Relaxed structures from a DFT study of an O vacancy holding one H in amorphous Ga-Zn oxide (Ga:Zn = 2:1)

They can include metastable forms and reference structures, such as a clean host or a free molecule. Learned potentials proposed many of the starting structures, and made any amorphous part.

A periodic cell (Ga48HO95Zn24, charge +1), relaxed in r2SCAN:
168
Lattice="12.7739 0 0 0 12.7739 0 0 0 12.7739" pbc="T T T"
O 5.334 9.999 0.003
Ga 8.991 1.663 0.125
Ga 0.899 4.551 0.104
O 7.146 4.922 0.331
O 2.803 11.576 0.436
Ga 4.627 11.729 0.362
Ga 9.184 11.473 0.546
Ga 3.621 5.577 0.574
Ga 4.224 8.555 0.744
Zn 3.496 2.89 0.985
O 10.845 7.874 1.024
O 0.047 10.007 1.063
Ga 1.936 10.039 1.093
O 12.691 0.851 1.235
Ga 7.11 8.924 1.192
O 9.868 0.253 1.269
Ga 11.56 6.205 1.286
Zn 1.699 0.144 1.381
O 7.774 10.653 1.447
O 7.905 2.42 1.49
O 2.229 4.565 1.473
O 3.136 1.26 1.697
Ga 6.544 3.785 1.715
Zn 8.408 5.863 1.736
O 12.63 3.903 1.799
O 10.152 5.108 1.887
O 5.452 12.383 1.866
O 8.263 7.76 2.044
O 5.611 8.426 2.121
O 3.053 8.957 2.288
Ga 11.29 0.692 2.373
O 5.072 3.014 2.397
O 4.272 5.917 2.403
Ga 9.855 8.462 2.517
O 10.358 10.201 2.458
O 12.741 6.476 2.656
O 1.323 11.37 2.7
Ga 11.109 3.825 2.843
Ga 12.283 10.607 2.792
Ga 6.805 11.627 2.798
Zn 4.583 1.094 2.937
O 7.057 5.134 2.958
Ga 8.514 1.749 3.142
O 10.366 2.152 3.099
Ga 1.091 4.656 3.058
Zn 3.041 7.222 3.259
Zn 6.008 6.889 3.403
O 8.155 12.717 3.483
Zn 4.079 4.313 3.574
O 11.518 12.161 3.607
Zn 4.58 9.546 3.659
O 2.302 3.372 3.863
Zn 9.656 11.473 3.881
O 10.275 7.429 4.026
Ga 12.148 7.392 4.129
O 12.662 9.229 4.06
O 6.246 10.461 4.055
O 1.924 5.981 4.185
Ga 2.104 11.933 4.255
H 2.459 0.673 4.441
O 12.067 4.263 4.369
O 7.635 2.478 4.525
O 4.469 7.67 4.638
O 5.11 0.625 4.683
Zn 7.173 4.326 4.744
O 7.319 7.601 4.821
O 3.38 10.696 4.752
O 5.201 4.447 5.204
Zn 7.368 9.497 5.233
Ga 8.926 6.92 5.31
O 9.12 10.362 5.329
Zn 6.892 0.887 5.411
Ga 1.826 2.775 5.472
O 0.778 11.622 5.567
O 8.732 5.106 5.663
O 0.233 1.857 5.824
Ga 0.245 9.838 5.779
Ga 1.302 5.965 5.887
O 12.593 7.068 5.887
Ga 11.899 3.479 6.036
Zn 4.186 0.531 6.329
O 10.208 2.655 6.363
Ga 4.32 7.228 6.378
Ga 12.678 0.173 6.494
Ga 4.979 3.267 6.547
O 1.063 4.242 6.476
Ga 3.256 10.342 6.523
O 8.176 0.082 6.635
O 10.881 12.571 6.62
O 3.221 2.523 6.694
O 1.728 9.315 6.703
Ga 10.179 10.84 6.736
O 9.479 7.761 6.866
O 11.605 9.727 6.87
O 5.736 1.612 7.039
O 2.639 6.638 6.978
Ga 9.578 1.118 7.175
Ga 9.354 4.227 7.193
O 4.159 8.935 7.284
O 11.247 4.682 7.422
Zn 11.394 7.774 7.42
O 6.877 9.692 7.39
O 3.319 11.966 7.399
O 5.641 6.902 7.715
O 5.896 3.944 7.984
Ga 8.453 8.787 7.967
Zn 7.522 11.623 7.991
Zn 2.269 3.593 8.132
Ga 1.956 8.067 8.071
O 8.425 2.637 8.262
O 9.21 10.465 8.312
O 0.435 12.684 8.274
Ga 5.64 8.686 8.392
O 8.411 5.323 8.469
Ga 6.556 5.521 8.55
Ga 6.59 2.091 8.637
O 0.201 8.143 8.667
O 0.616 2.892 8.803
Ga 2.147 12.111 8.864
O 10.241 0.915 9.026
Ga 12.188 4.237 8.974
O 6.987 0.269 9.215
O 10.665 7.174 9.342
O 7.782 7.865 9.403
O 3.208 4.526 9.495
Ga 11.782 12.769 9.537
O 1.988 10.422 9.557
O 2.723 7.553 9.655
Ga 9.519 2.435 9.786
O 0.403 5.618 9.772
Ga 9.051 6.52 9.761
Zn 0.126 9.886 9.758
O 11.406 11.037 9.841
O 2.678 0.772 9.867
O 10.806 3.694 10.048
O 5.082 9.201 10.032
O 5.586 2.376 10.175
Ga 12.281 7.181 10.18
Ga 2.253 5.881 10.263
Zn 1.227 1.952 10.355
Zn 9.614 10.569 10.353
Zn 4.396 0.965 10.498
O 6.355 5.284 10.456
Zn 4.662 3.992 10.646
O 7.616 10.708 10.637
Zn 3.11 9.199 10.688
Ga 7.046 12.466 10.944
O 12.503 0.78 10.997
O 8.349 2.648 11.237
O 9.104 5.558 11.337
O 12.444 8.604 11.292
Ga 6.401 9.487 11.251
Ga 7.699 4.356 11.42
O 5.335 12.546 11.632
Zn 10.659 4.416 11.871
O 0.876 2.926 12.032
O 8.405 0.052 12.114
O 2.133 5.737 12.058
Zn 6.29 6.526 12.077
O 7.241 8.196 12.248
O 10.099 10.294 12.269
O 12.111 5.573 12.426
Ga 12.253 1.8 12.505
O 2.671 8.971 12.513
O 4.422 4.052 12.567
O 4.549 6.992 12.586
O 10.603 2.602 12.702
Ga 11.548 9.235 12.741

A periodic cell (Ga48HO95Zn24, charge +1), relaxed in HSE06:
168
Lattice="12.7739 0 0 0 12.7739 0 0 0 12.7739" pbc="T T T"
O 5.33 9.997 0.002
Ga 8.991 1.663 0.117
Ga 0.898 4.541 0.113
O 7.147 4.912 0.323
O 2.808 11.566 0.446
Ga 4.627 11.723 0.362
Ga 9.172 11.479 0.526
Ga 3.618 5.566 0.572
Ga 4.23 8.55 0.743
Zn 3.49 2.89 0.999
O 10.858 7.862 1.027
O 0.058 9.995 1.071
Ga 1.944 10.03 1.092
O 12.688 0.844 1.225
Ga 7.119 8.911 1.188
O 9.869 0.247 1.251
Ga 11.564 6.193 1.301
Zn 1.702 0.138 1.389
O 7.783 10.641 1.435
O 7.91 2.412 1.482
O 2.229 4.556 1.474
O 3.139 1.252 1.701
Ga 6.553 3.777 1.708
Zn 8.415 5.849 1.737
O 12.637 3.902 1.819
O 10.161 5.102 1.91
O 5.464 12.375 1.855
O 8.278 7.751 2.026
O 5.62 8.416 2.11
O 3.065 8.954 2.282
Ga 11.289 0.68 2.356
O 5.082 3.009 2.384
O 4.265 5.907 2.399
Ga 9.864 8.444 2.514
O 10.377 10.174 2.474
O 12.734 6.473 2.67
O 1.324 11.366 2.706
Ga 12.291 10.596 2.796
Ga 6.812 11.616 2.783
Zn 4.599 1.085 2.929
Ga 11.118 3.817 2.855
O 7.058 5.124 2.947
Ga 8.524 1.731 3.124
O 10.372 2.142 3.079
Ga 1.101 4.652 3.062
Zn 3.052 7.213 3.261
Zn 6.013 6.892 3.402
O 8.164 12.703 3.455
Zn 4.096 4.302 3.572
O 11.518 12.153 3.586
Zn 4.574 9.544 3.664
O 2.305 3.379 3.878
Zn 9.662 11.457 3.869
O 10.28 7.428 4.031
O 6.249 10.452 4.033
Ga 12.149 7.397 4.135
O 12.675 9.227 4.072
O 1.912 5.985 4.183
Ga 2.1 11.925 4.26
H 2.463 0.669 4.449
O 12.065 4.245 4.382
O 7.654 2.465 4.504
O 4.471 7.666 4.644
O 5.113 0.617 4.684
Zn 7.19 4.31 4.729
O 7.333 7.605 4.809
O 3.371 10.693 4.766
O 5.222 4.42 5.195
Zn 7.37 9.502 5.226
Ga 8.928 6.92 5.308
O 9.113 10.383 5.338
Zn 6.892 0.903 5.41
Ga 1.821 2.791 5.484
O 0.771 11.629 5.57
O 8.733 5.109 5.666
O 0.239 1.865 5.847
Ga 0.251 9.845 5.784
Ga 1.3 5.968 5.883
O 12.594 7.067 5.888
Ga 11.892 3.474 6.044
Zn 4.182 0.547 6.328
O 10.202 2.658 6.374
Ga 4.312 7.255 6.386
Ga 12.677 0.178 6.499
O 1.068 4.254 6.483
Ga 3.255 10.354 6.536
O 8.175 0.098 6.643
Ga 4.981 3.273 6.552
O 10.883 12.573 6.628
O 3.223 2.542 6.694
O 1.726 9.337 6.729
Ga 10.177 10.847 6.738
O 11.598 9.732 6.849
O 9.469 7.769 6.858
O 5.736 1.623 7.039
O 2.63 6.663 6.967
Ga 9.581 1.12 7.179
Ga 9.353 4.231 7.193
O 4.174 8.954 7.278
O 11.247 4.668 7.428
Zn 11.385 7.788 7.407
O 6.88 9.692 7.393
O 3.313 11.976 7.404
O 5.631 6.908 7.716
O 5.886 3.954 7.987
Ga 8.452 8.791 7.964
Zn 7.525 11.627 7.987
Zn 2.272 3.612 8.137
Ga 1.93 8.065 8.072
O 8.417 2.644 8.27
O 9.21 10.463 8.311
O 0.433 12.696 8.277
Ga 5.645 8.689 8.392
O 8.403 5.327 8.458
Ga 6.55 5.525 8.545
Ga 6.588 2.089 8.637
O 0.183 8.163 8.664
O 0.627 2.918 8.822
Ga 2.142 12.123 8.868
O 10.242 0.929 9.023
Ga 12.189 4.247 8.981
O 6.974 0.264 9.219
O 10.651 7.181 9.335
O 7.781 7.862 9.39
Ga 11.777 0.004 9.533
O 3.2 4.553 9.501
O 1.981 10.448 9.578
O 2.693 7.562 9.654
Ga 9.517 2.444 9.782
O 0.387 5.639 9.778
Ga 9.044 6.518 9.752
Zn 0.127 9.902 9.783
O 11.402 11.051 9.839
O 2.677 0.773 9.875
O 10.805 3.696 10.04
O 5.089 9.198 10.03
O 5.572 2.375 10.159
Ga 12.265 7.202 10.162
Ga 2.237 5.892 10.276
Zn 1.223 1.951 10.361
Zn 9.618 10.562 10.358
Zn 4.402 0.952 10.498
O 6.361 5.283 10.45
Zn 4.659 3.996 10.639
Zn 3.109 9.207 10.683
O 7.615 10.706 10.653
Ga 7.041 12.459 10.942
O 12.496 0.785 10.99
O 8.352 2.655 11.233
O 9.103 5.553 11.32
O 12.424 8.605 11.292
Ga 6.394 9.489 11.257
Ga 7.7 4.358 11.414
O 5.335 12.537 11.633
Zn 10.662 4.413 11.863
O 0.871 2.92 12.043
O 8.397 0.057 12.108
O 2.124 5.731 12.067
Zn 6.278 6.519 12.075
O 7.226 8.192 12.245
O 10.108 10.296 12.278
Ga 12.25 1.793 12.502
O 12.109 5.551 12.451
O 2.681 8.973 12.513
O 4.409 4.047 12.56
O 4.542 6.984 12.595
O 10.602 2.591 12.685
Ga 11.55 9.232 12.755

A periodic cell (Ga48HO95Zn24, net moment 1 μB), relaxed in r2SCAN:
168
Lattice="12.7739 0 0 0 12.7739 0 0 0 12.7739" pbc="T T T"
O 5.314 9.955 0.01
Ga 8.868 1.691 0.072
O 4.758 4.075 0.101
Ga 0.842 4.54 0.172
O 7.24 5.005 0.307
Ga 4.671 11.678 0.399
Ga 9.029 11.497 0.515
Ga 3.63 5.541 0.646
O 2.855 11.587 0.598
Ga 4.15 8.523 0.731
Zn 3.41 2.816 1.006
O 10.751 7.874 1.018
O 12.72 9.965 0.984
Ga 1.855 10.074 1.135
O 9.844 0.264 1.161
Zn 1.884 0.402 1.195
Ga 7.038 9.031 1.237
O 12.719 0.955 1.262
Ga 11.489 6.23 1.317
O 7.694 2.432 1.402
Ga 6.234 3.816 1.499
O 7.677 10.73 1.477
O 2.176 4.357 1.595
O 12.491 3.986 1.762
Zn 8.296 5.852 1.776
O 5.36 12.488 1.895
O 10.072 5.183 1.985
O 8.136 7.765 2.109
O 5.533 8.396 2.099
Ga 11.248 0.676 2.313
O 2.967 8.862 2.291
O 4.178 5.927 2.404
O 4.795 2.939 2.478
Ga 9.754 8.447 2.509
O 10.291 10.163 2.458
O 12.732 6.518 2.704
Ga 12.195 10.567 2.726
O 1.22 11.141 2.661
Ga 10.972 3.803 2.819
O 6.825 5.084 2.869
O 2.605 0.715 3.043
Ga 8.383 1.782 3.039
O 10.251 2.14 3.005
Zn 4.499 1.084 3.103
Ga 0.83 4.772 3.064
Ga 6.501 11.887 3.208
Zn 2.944 7.179 3.29
Zn 6.021 6.948 3.398
O 8.135 12.76 3.449
O 11.449 12.144 3.542
Zn 4.508 9.492 3.621
Zn 4.118 4.44 3.663
Zn 9.563 11.466 3.795
O 10.226 7.422 4.024
O 6.232 10.299 4.011
Ga 2.141 11.983 3.982
O 12.599 9.229 4.058
O 2.049 5.656 4.202
Ga 12.076 7.445 4.179
O 12.042 4.218 4.285
O 7.581 2.544 4.457
O 5.52 0.272 4.568
O 4.413 7.622 4.622
Zn 7.169 4.389 4.68
O 3.431 10.809 4.681
O 7.282 7.549 4.881
Zn 7.378 9.467 5.249
O 5.223 4.571 5.271
Ga 8.919 6.905 5.338
O 9.094 10.385 5.309
O 0.904 11.72 5.438
Zn 7.064 1.029 5.536
H 2.856 1.057 5.468
Ga 1.998 2.677 5.648
O 8.746 5.087 5.645
Ga 0.309 9.953 5.694
O 0.278 1.837 5.845
Ga 1.319 5.857 5.917
O 12.637 7.004 5.864
Ga 11.966 3.445 6.01
Zn 4.293 0.449 6.159
O 10.232 2.636 6.276
O 0.955 4.168 6.404
Ga 4.356 7.171 6.368
Ga 3.282 10.368 6.447
Ga 12.757 0.164 6.479
O 1.754 9.348 6.637
O 10.957 12.561 6.622
O 8.278 0.069 6.665
Ga 4.995 3.422 6.66
Ga 10.195 10.859 6.687
O 9.51 7.803 6.836
O 11.653 9.771 6.771
O 2.649 6.63 6.943
O 5.707 1.679 6.952
O 3.27 3.003 6.993
Ga 9.679 1.121 7.188
Ga 9.399 4.18 7.174
O 4.138 8.905 7.25
O 11.286 4.596 7.446
Zn 11.461 7.845 7.371
O 6.885 9.682 7.399
O 3.51 11.903 7.421
O 5.658 6.895 7.731
Ga 2.023 8.078 8.028
Ga 8.475 8.79 7.971
Zn 7.554 11.617 8
O 5.992 3.954 8.087
O 8.449 2.615 8.218
O 0.528 12.64 8.246
O 9.245 10.464 8.283
O 8.481 5.319 8.449
Ga 5.615 8.701 8.373
Ga 6.638 5.566 8.599
O 0.277 8.221 8.63
Ga 6.519 2.08 8.679
Zn 2.545 3.106 8.72
Ga 2.296 12.197 8.832
O 10.345 0.968 9.027
O 0.699 2.799 9.009
Ga 12.308 4.167 8.981
O 7.001 0.296 9.159
O 10.758 7.19 9.221
O 7.849 7.825 9.391
Ga 11.895 0.039 9.528
O 2.046 10.534 9.608
O 2.784 0.992 9.665
Ga 9.172 6.522 9.702
O 2.718 7.548 9.674
Ga 9.534 2.473 9.751
O 3.331 4.479 9.821
O 0.468 5.63 9.791
Zn 0.182 9.963 9.764
O 11.432 11.085 9.797
O 10.83 3.721 10.006
O 5.093 9.162 10.037
Ga 12.35 7.219 10.103
O 5.526 2.306 10.254
Zn 9.629 10.643 10.321
Ga 2.297 5.873 10.351
O 6.446 5.34 10.494
O 7.572 10.744 10.552
Zn 1.369 1.86 10.731
Zn 3.112 9.236 10.684
Zn 4.881 4.008 10.837
Ga 6.931 12.493 10.882
O 12.559 0.676 11.095
Zn 4.145 1.169 11.07
O 8.324 2.711 11.168
O 12.377 8.635 11.233
Ga 6.416 9.505 11.249
O 9.264 5.632 11.309
Ga 7.857 4.468 11.426
O 5.261 12.466 11.616
Zn 10.821 4.415 11.812
O 0.446 3.122 11.911
O 8.283 0.09 12.067
Zn 6.317 6.59 12.123
O 2.179 5.644 12.183
O 10.006 10.326 12.234
O 7.256 8.252 12.288
O 2.823 1.558 12.531
Ga 12.109 1.773 12.508
O 12.13 5.679 12.477
O 2.629 9.03 12.514
O 4.521 6.956 12.578
O 10.487 2.63 12.698
Ga 11.439 9.229 12.682

A periodic cell (Ga48HO95Zn24, net moment 1 μB), relaxed in HSE06:
168
Lattice="12.7739 0 0 0 12.7739 0 0 0 12.7739" pbc="T T T"
O 5.309 9.957 0.009
Ga 8.875 1.687 0.064
O 4.761 4.089 0.099
Ga 0.846 4.528 0.184
O 7.244 4.992 0.294
Ga 4.677 11.677 0.412
Ga 9.024 11.496 0.491
O 2.866 11.574 0.621
Ga 3.628 5.542 0.652
Ga 4.159 8.527 0.736
Zn 3.42 2.832 0.998
O 10.761 7.86 1.016
O 12.728 9.952 0.991
Ga 1.863 10.064 1.144
O 9.831 0.256 1.159
Zn 1.893 0.398 1.193
O 12.711 0.93 1.244
Ga 7.053 9.012 1.227
Ga 11.491 6.219 1.327
O 7.704 2.422 1.393
O 7.702 10.698 1.443
Ga 6.245 3.806 1.485
O 2.181 4.363 1.598
O 12.511 3.962 1.781
Zn 8.308 5.826 1.766
O 5.359 12.473 1.915
O 10.087 5.165 1.995
O 8.15 7.743 2.088
O 5.548 8.398 2.096
Ga 11.246 0.659 2.294
O 2.984 8.856 2.293
O 4.181 5.917 2.409
O 4.817 2.923 2.459
Ga 9.759 8.422 2.502
O 10.308 10.128 2.477
O 12.722 6.506 2.712
Ga 12.199 10.548 2.732
O 1.223 11.115 2.672
Ga 10.989 3.786 2.825
O 6.829 5.072 2.854
Ga 8.397 1.758 3.022
O 10.261 2.127 2.987
O 2.595 0.705 3.053
Zn 4.485 1.08 3.102
Ga 0.833 4.771 3.071
Zn 2.962 7.169 3.299
Ga 6.472 11.909 3.26
Zn 6.032 6.951 3.393
O 8.126 12.745 3.435
O 11.444 12.129 3.518
Zn 4.162 4.418 3.648
Zn 4.506 9.49 3.628
Zn 9.556 11.446 3.775
O 10.23 7.413 4.024
O 6.221 10.308 4.024
Ga 2.134 11.973 3.983
O 12.611 9.217 4.068
O 2.029 5.669 4.206
Ga 12.076 7.44 4.183
O 12.048 4.204 4.291
O 7.618 2.531 4.442
O 5.514 0.29 4.584
O 4.418 7.619 4.634
Zn 7.192 4.37 4.661
O 3.422 10.812 4.693
O 7.298 7.554 4.864
Zn 7.378 9.47 5.247
O 5.252 4.525 5.254
Ga 8.921 6.903 5.336
O 9.085 10.404 5.316
O 0.893 11.72 5.435
H 2.843 1.06 5.461
Zn 7.064 1.054 5.544
Ga 1.994 2.684 5.646
O 8.747 5.09 5.648
Ga 0.31 9.954 5.697
O 0.281 1.843 5.857
Ga 1.315 5.861 5.917
O 12.63 6.999 5.865
Ga 11.969 3.449 6.016
Zn 4.286 0.465 6.183
O 10.237 2.642 6.291
O 0.957 4.175 6.407
Ga 4.339 7.207 6.382
Ga 12.758 0.167 6.477
Ga 3.277 10.38 6.457
O 10.96 12.562 6.623
O 8.279 0.089 6.671
Ga 5.002 3.42 6.662
O 1.752 9.364 6.655
Ga 10.193 10.865 6.684
O 9.497 7.812 6.827
O 11.644 9.774 6.752
O 2.635 6.654 6.941
O 5.711 1.685 6.965
O 3.275 3.008 6.979
Ga 9.687 1.124 7.185
Ga 9.398 4.186 7.174
O 4.151 8.928 7.247
O 11.283 4.597 7.448
Zn 11.447 7.854 7.36
O 6.886 9.684 7.404
O 3.496 11.91 7.429
O 5.646 6.904 7.732
Ga 1.993 8.082 8.034
Ga 8.472 8.797 7.966
Zn 7.56 11.629 7.998
O 5.979 3.961 8.094
O 8.443 2.63 8.226
O 0.522 12.652 8.245
O 9.243 10.466 8.278
O 8.47 5.328 8.436
Ga 5.619 8.708 8.376
Ga 6.63 5.571 8.591
O 0.256 8.237 8.626
Ga 6.517 2.083 8.69
Zn 2.537 3.194 8.69
Ga 2.286 12.204 8.839
O 10.343 0.979 9.017
O 0.709 2.845 9.005
Ga 12.298 4.189 8.985
O 6.994 0.297 9.167
O 10.741 7.198 9.215
O 7.848 7.826 9.377
Ga 11.883 0.04 9.516
O 2.034 10.553 9.626
O 2.776 0.984 9.676
Ga 9.533 2.478 9.744
Ga 9.161 6.523 9.692
O 2.687 7.566 9.676
O 3.324 4.523 9.827
O 0.453 5.653 9.8
Zn 0.178 9.973 9.788
O 11.425 11.093 9.792
O 10.833 3.717 10.003
O 5.096 9.165 10.036
Ga 12.332 7.238 10.086
O 5.517 2.31 10.254
Zn 9.629 10.637 10.325
Ga 2.28 5.898 10.373
O 6.45 5.338 10.485
O 7.569 10.742 10.568
Zn 1.346 1.866 10.688
Zn 3.109 9.25 10.687
Zn 4.875 4.015 10.825
Ga 6.931 12.491 10.885
O 12.547 0.688 11.073
Zn 4.138 1.154 11.072
O 8.334 2.716 11.164
O 12.366 8.631 11.236
O 9.261 5.623 11.289
Ga 6.407 9.51 11.256
Ga 7.855 4.465 11.413
O 5.275 12.471 11.639
Zn 10.815 4.407 11.811
O 0.47 3.106 11.927
O 8.294 0.092 12.051
Zn 6.304 6.578 12.119
O 2.173 5.646 12.196
O 10.025 10.328 12.235
O 7.236 8.244 12.277
Ga 12.12 1.767 12.501
O 12.129 5.648 12.502
O 2.637 9.032 12.522
O 2.848 1.542 12.559
O 4.517 6.956 12.594
O 10.494 2.611 12.683
Ga 11.445 9.224 12.693

A periodic cell (Ga48HO95Zn24, charge -1), relaxed in r2SCAN:
168
Lattice="12.7739 0 0 0 12.7739 0 0 0 12.7739" pbc="T T T"
O 5.321 9.9 0.012
Ga 8.903 1.654 0.074
O 4.782 4.02 0.128
Ga 0.857 4.497 0.257
O 7.261 4.938 0.313
Ga 4.718 11.628 0.417
Ga 9.058 11.458 0.494
O 2.887 11.522 0.563
Ga 3.634 5.464 0.729
Ga 4.157 8.47 0.738
Zn 1.794 0.267 0.911
O 10.682 7.863 0.922
Zn 3.483 2.695 1.02
O 12.749 9.936 0.997
O 9.844 0.233 1.175
O 12.738 0.889 1.185
Ga 7.051 8.968 1.247
Ga 1.879 10.014 1.156
Ga 11.5 6.271 1.324
O 7.738 2.379 1.404
O 7.704 10.664 1.397
Ga 6.25 3.713 1.517
O 2.286 4.255 1.542
Zn 8.329 5.79 1.784
O 12.642 3.863 1.88
O 10.122 5.134 1.959
O 5.284 12.43 1.957
O 8.159 7.71 2.101
O 5.542 8.334 2.115
Ga 11.273 0.673 2.281
O 2.975 8.816 2.28
O 10.322 10.146 2.428
O 4.852 2.731 2.469
O 4.183 5.817 2.514
Ga 9.769 8.428 2.475
O 12.701 6.603 2.631
O 1.262 11.234 2.605
Ga 12.239 10.581 2.73
O 6.859 5.006 2.845
Ga 11.062 3.819 2.852
Ga 8.436 1.752 3.044
O 10.305 2.139 2.983
Zn 4.147 0.883 3.144
Ga 1.099 4.39 3.218
Zn 2.91 7.138 3.302
Ga 6.415 11.954 3.325
Zn 5.935 6.81 3.407
O 8.106 12.739 3.441
O 11.449 12.142 3.517
Zn 4.542 9.421 3.629
Zn 4.053 4.183 3.673
Zn 9.543 11.439 3.73
Ga 2.313 12.065 3.887
O 10.234 7.445 4.015
O 12.641 9.249 4.039
O 6.238 10.302 4.006
O 2.325 3.221 4.064
Ga 12.116 7.433 4.131
O 1.836 5.851 4.205
O 12.047 4.218 4.355
O 7.671 2.519 4.482
O 5.452 0.302 4.62
O 4.4 7.59 4.65
O 3.406 10.671 4.648
Zn 7.211 4.359 4.663
O 7.269 7.513 4.848
O 5.291 4.494 5.201
Zn 7.389 9.422 5.199
Ga 8.925 6.909 5.306
O 9.071 10.398 5.279
O 0.952 11.753 5.381
Zn 7.025 1.065 5.552
O 8.754 5.095 5.65
Ga 0.331 10.001 5.659
H 2.764 1.141 5.824
Ga 1.949 2.692 5.785
O 0.23 1.872 5.891
Ga 1.232 5.898 5.932
O 12.55 7.04 5.874
Ga 11.927 3.477 6.058
Zn 4.261 0.458 6.222
O 10.202 2.658 6.314
Ga 12.764 0.154 6.422
Ga 4.292 7.166 6.394
Ga 3.279 10.338 6.419
O 0.899 4.221 6.514
Ga 5.038 3.447 6.648
Ga 10.181 10.872 6.647
O 10.948 12.574 6.584
O 8.251 0.087 6.663
O 1.727 9.371 6.661
O 11.656 9.817 6.726
O 9.479 7.824 6.816
O 5.673 1.688 6.988
O 3.277 3.287 6.962
O 2.588 6.637 6.981
Ga 9.672 1.116 7.171
Ga 9.359 4.196 7.197
Zn 11.428 7.899 7.327
O 4.101 8.886 7.284
O 6.857 9.684 7.392
O 3.527 11.852 7.418
O 11.228 4.622 7.504
O 5.62 6.882 7.744
Ga 1.994 8.11 8.05
Ga 8.45 8.801 7.958
Zn 7.528 11.615 7.975
O 5.988 3.956 8.111
O 0.526 12.636 8.203
O 8.42 2.622 8.251
O 9.23 10.475 8.252
Ga 5.601 8.694 8.377
O 8.451 5.343 8.457
Zn 2.457 3.606 8.594
Ga 6.608 5.574 8.624
O 0.229 8.23 8.604
Ga 6.502 2.079 8.709
Ga 2.284 12.155 8.803
O 10.338 0.954 9.004
O 0.755 2.903 8.982
Ga 12.277 4.206 9.011
O 6.977 0.277 9.165
O 10.691 7.272 9.235
O 7.803 7.843 9.382
Ga 11.898 0.023 9.478
O 2.031 10.496 9.581
O 2.782 0.868 9.71
Ga 9.132 6.546 9.714
O 2.66 7.603 9.713
Ga 9.534 2.449 9.753
O 0.438 5.663 9.834
Zn 0.175 9.955 9.756
O 11.43 11.077 9.76
O 3.336 4.641 9.903
O 5.093 9.162 10.045
O 10.856 3.661 10.054
Ga 12.306 7.249 10.069
O 5.507 2.304 10.274
Zn 9.634 10.632 10.294
O 6.438 5.32 10.512
Ga 2.256 5.984 10.492
Zn 1.398 1.899 10.592
O 7.588 10.7 10.556
Zn 3.122 9.274 10.697
Zn 4.856 3.996 10.871
Ga 6.965 12.452 10.884
O 12.588 0.696 11.02
Zn 4.157 1.094 11.041
O 8.34 2.681 11.18
O 12.41 8.63 11.236
O 9.254 5.606 11.289
Ga 6.436 9.451 11.252
Ga 7.851 4.434 11.421
O 5.317 12.447 11.659
Zn 10.79 4.403 11.848
O 0.546 3.097 11.915
O 8.347 0.06 12.027
Zn 6.318 6.52 12.188
O 10.068 10.343 12.194
O 2.138 5.705 12.291
O 7.252 8.187 12.287
Ga 12.154 1.781 12.442
O 2.864 1.473 12.532
O 12.125 5.583 12.538
O 2.646 8.993 12.512
O 4.524 6.876 12.642
O 10.524 2.59 12.697
Ga 11.462 9.222 12.68
